Relaxed structures: P63/mmc Hf(0001) on Fm-3m CeO2(111)

4 cells of Hf(0001) on 3 of CeO2(111), with [2-1-10] along [1-21]; the film is strained by +4.3% and +4.3% in the plane and −1.7% along its normal. The learned potential PET-MAD placed the film on the substrate, for up to three pairs of terminations. DFT then relaxed up to 6 Å on each side of the interface, with the rest of the substrate held and the rest of the film rigid, and the same atoms of each slab alone.

The interface (Ce18Hf20O36), relaxed in r2SCAN+rVV10:
74
Lattice="0 6.6408 0 -5.7511 -3.3204 0 0 0 43.2" pbc="T T F"
O -3.83 0.001 6.994
O -5.747 3.322 6.994
O -1.913 3.322 6.994
Ce -5.749 1.106 7.748
Ce -1.915 1.106 7.748
Ce -3.832 4.427 7.748
O -5.749 -1.106 8.547
O -1.915 -1.106 8.547
O -3.832 2.215 8.547
O -3.833 -2.213 10.068
O -5.75 1.108 10.068
O -1.916 1.108 10.068
Ce -1.919 -1.105 10.864
Ce -3.836 2.216 10.864
Ce -0.002 2.216 10.864
O -3.834 0 11.638
O 0 0 11.638
O -1.917 3.32 11.638
O -1.917 -1.107 13.201
O -3.834 2.214 13.201
O 0 2.214 13.201
Ce -3.834 0 13.983
Ce 0 0 13.983
Ce -1.917 3.32 13.983
O -3.834 -2.214 14.766
O -1.917 1.107 14.766
O 0 4.427 14.766
O -3.834 0 16.331
O 0 0 16.331
O -1.917 3.32 16.331
Ce -3.834 -2.214 17.114
Ce -1.917 1.107 17.114
Ce 0 4.427 17.114
O -1.917 -1.107 17.896
O -3.834 2.214 17.896
O 0 2.214 17.896
O -3.832 -2.211 19.49
O -1.916 1.105 19.517
O -0.001 4.428 19.521
Ce -3.834 2.217 20.207
Ce -0.002 2.213 20.208
Ce -1.91 5.533 20.212
O -5.702 -3.288 21.156
O -3.831 -0.038 21.15
O -1.959 3.333 21.155
O -1.834 5.557 22.81
O -3.848 2.146 22.88
O -0.068 2.249 22.862
Ce -3.819 -0.08 23.337
Ce -5.692 -3.263 23.365
Ce -1.992 3.363 23.359
O -3.782 -2.151 24.387
O -2.079 0.825 25.244
O -0.05 4.375 25.268
Hf -3.894 1.173 26.346
Hf -0.954 6.037 26.345
Hf -0.936 2.741 26.363
Hf -3.925 4.247 26.373
Hf -4.812 -0.556 28.788
Hf -1.894 4.383 28.794
Hf -1.932 1.065 28.904
Hf -4.854 2.654 28.852
Hf -3.856 1.049 31.272
Hf -0.981 2.71 31.272
Hf -3.856 4.37 31.272
Hf -0.981 6.03 31.272
Hf -4.816 -0.615 33.801
Hf -1.94 1.045 33.801
Hf -4.816 2.705 33.801
Hf -1.94 4.366 33.801
Hf -3.86 1.041 36.159
Hf -0.984 2.701 36.159
Hf -3.86 4.361 36.159
Hf -0.984 6.021 36.159

The strained slab of P63/mmc Hf(0001) alone (Hf20), relaxed in r2SCAN+rVV10:
20
Lattice="0 6.6408 0 -5.7511 -3.3204 0 0 0 23.04" pbc="T T F"
Hf -3.829 1.072 6.719
Hf -0.955 2.734 6.719
Hf -3.83 4.397 6.718
Hf -0.956 6.057 6.718
Hf -4.792 -0.591 9.028
Hf -1.916 1.07 9.028
Hf -4.791 2.73 9.026
Hf -1.916 4.391 9.027
Hf -3.83 1.075 11.519
Hf -0.955 2.735 11.519
Hf -3.83 4.395 11.519
Hf -0.955 6.055 11.519
Hf -4.79 -0.59 14.047
Hf -1.914 1.071 14.047
Hf -4.79 2.731 14.047
Hf -1.914 4.391 14.047
Hf -3.833 1.066 16.405
Hf -0.958 2.726 16.405
Hf -3.833 4.386 16.405
Hf -0.958 6.046 16.405
